Relaxed surfaces of Ga3AlP4 (I-42m)

Miller indices refer to the conventional cell with roughly a = 5.5 Å, c = 11.0 Å. A slab's termination, or an adsorbate's site, needn't be the most stable one. Unless it was free, the lattice is the bulk crystal's, which may come from another functional.

A (110) slab (3 Al, 9 Ga and 12 P atoms), relaxed in r2SCAN with the first 8 atoms held:
24
Lattice="6.6859 0 0 -2.2285 6.3036 0 0 0 23.5924" pbc="T T F"
Ga 3.343 0 10.832
P 5.572 0.788 10.834
Ga -1.114 3.152 10.832
P 1.114 3.94 10.83
Ga 0 0 12.762
P 2.227 0.786 12.762
Al 2.229 3.152 12.762
P 4.458 3.941 12.762
P 5.666 0.721 6.797
P 1.219 3.865 6.795
Ga -0.818 2.945 7.4
Ga 1.408 6.093 7.4
Al 6.653 0.023 8.833
Ga 2.204 3.169 8.843
P 2.2 0.807 8.911
P 4.43 3.961 8.911
P 5.549 0.804 14.689
P 1.094 3.954 14.693
Ga 3.316 0.017 14.754
Ga 5.547 3.171 14.754
Ga 2.527 2.941 16.217
Al -1.93 6.092 16.212
P 2.34 0.714 16.805
P 4.564 3.86 16.805

A (102) slab (6 Al, 18 Ga and 24 P atoms), relaxed in r2SCAN:
48
Lattice="5.4591 0 0 0 15.4406 0 0 0 23.5924" pbc="T T F"
P 4.151 0.007 6.773
P 4.131 3.863 6.784
P 4.149 7.717 6.78
P 4.151 11.574 6.778
Ga 3.021 1.926 7.398
Ga 3.022 5.795 7.408
Ga 3.023 9.648 7.391
Al 3.028 13.511 7.384
Al 5.36 3.86 8.804
Ga 5.365 7.722 8.821
Ga 5.364 11.582 8.817
Ga 5.36 15.438 8.815
P 1.265 1.928 8.921
P 1.266 5.791 8.926
P 1.271 9.652 8.921
P 1.27 13.51 8.911
P 4.019 0 10.796
P 4.025 3.86 10.793
P 4.022 7.721 10.803
P 4.024 11.581 10.8
Ga 2.648 1.932 10.865
Ga 2.648 5.789 10.871
Al 2.645 9.651 10.868
Ga 2.646 13.51 10.863
Al 5.374 -0.001 12.724
Ga 5.378 3.861 12.721
Ga 5.377 7.719 12.727
Ga 5.376 11.581 12.73
P 1.292 1.93 12.79
P 1.296 5.79 12.799
P 1.289 9.65 12.796
P 1.294 13.51 12.792
P 3.996 3.859 14.667
P 3.995 7.722 14.671
P 3.999 11.581 14.681
P 4 15.439 14.672
Ga 2.636 1.929 14.771
Al 2.631 5.79 14.788
Ga 2.631 9.653 14.777
Ga 2.634 13.509 14.776
Ga 0.294 0.003 16.202
Ga 0.292 3.855 16.184
Ga 0.291 7.724 16.194
Al 0.299 11.58 16.209
P 1.419 1.933 16.813
P 1.402 5.788 16.808
P 1.421 9.644 16.819
P 1.421 13.517 16.814

A (001) slab (3 Al, 9 Ga and 12 P atoms), relaxed in r2SCAN:
24
Lattice="5.4591 0 0 0 5.4591 0 0 0 30.317" pbc="T T F"
Ga 0 2.73 8.058
P 1.533 1.196 8.241
P 3.926 4.264 8.241
Al 0 0 9.672
Ga 2.73 2.73 9.696
P 4.097 1.36 11.066
P 1.362 4.099 11.066
Ga 2.73 0 12.431
Ga 0 2.73 12.428
P 1.363 1.364 13.795
P 4.096 4.095 13.795
Ga 0 0 15.159
Al 2.73 2.73 15.159
P 4.096 1.364 16.522
P 1.363 4.095 16.522
Ga 2.73 0 17.886
Ga 0 2.73 17.889
P 1.362 1.36 19.251
P 4.097 4.099 19.251
Al 0 0 20.645
Ga 2.73 2.73 20.621
P 3.926 1.196 22.076
P 1.533 4.264 22.076
Ga 0 2.73 22.259

A (211) slab (5 Al, 15 Ga and 20 P atoms), relaxed in r2SCAN with the first 16 atoms held:
40
Lattice="6.6859 0 0 -0.0002 10.213 0 0 0 25.5556" pbc="T T F"
P 4.456 5.108 10.545
Ga 2.229 5.836 10.842
P 3.343 1.458 11.142
Ga 1.114 2.188 11.438
P 2.23 8.023 11.735
Al 0 8.754 12.034
P 1.114 4.378 12.33
Ga 5.571 5.107 12.629
P 6.685 0.731 12.928
Ga 4.457 1.459 13.225
P 5.572 7.294 13.524
Ga 3.343 8.025 13.82
P 4.458 3.646 14.118
Al 2.229 4.377 14.416
P 3.343 0.001 14.712
Ga 1.114 0.729 15.012
P 4.2 5.806 7.002
P 3.603 3.641 7.367
Al 2.489 7.183 7.764
P 2.435 9.512 7.944
Ga 1.507 3.684 8.27
P 0.934 5.849 8.792
Ga 0.379 10.067 8.783
Ga 5.382 6.5 8.97
P 0.038 2.143 9.255
Al 4.435 2.975 9.564
P 5.536 8.708 9.876
Ga 3.311 9.503 10.2
P 2.209 6.56 15.299
Ga 6.643 7.21 15.675
P 1.045 2.956 15.872
Ga 5.463 3.693 16.293
P 6.663 9.44 16.449
Al 4.496 0.058 16.919
Ga 3.674 6.904 17.103
P 5.68 5.814 17.283
Ga 2.349 2.091 17.607
P 4.587 2.22 17.883
Ga 1.654 9.962 17.964
P 3.5 8.73 18.472
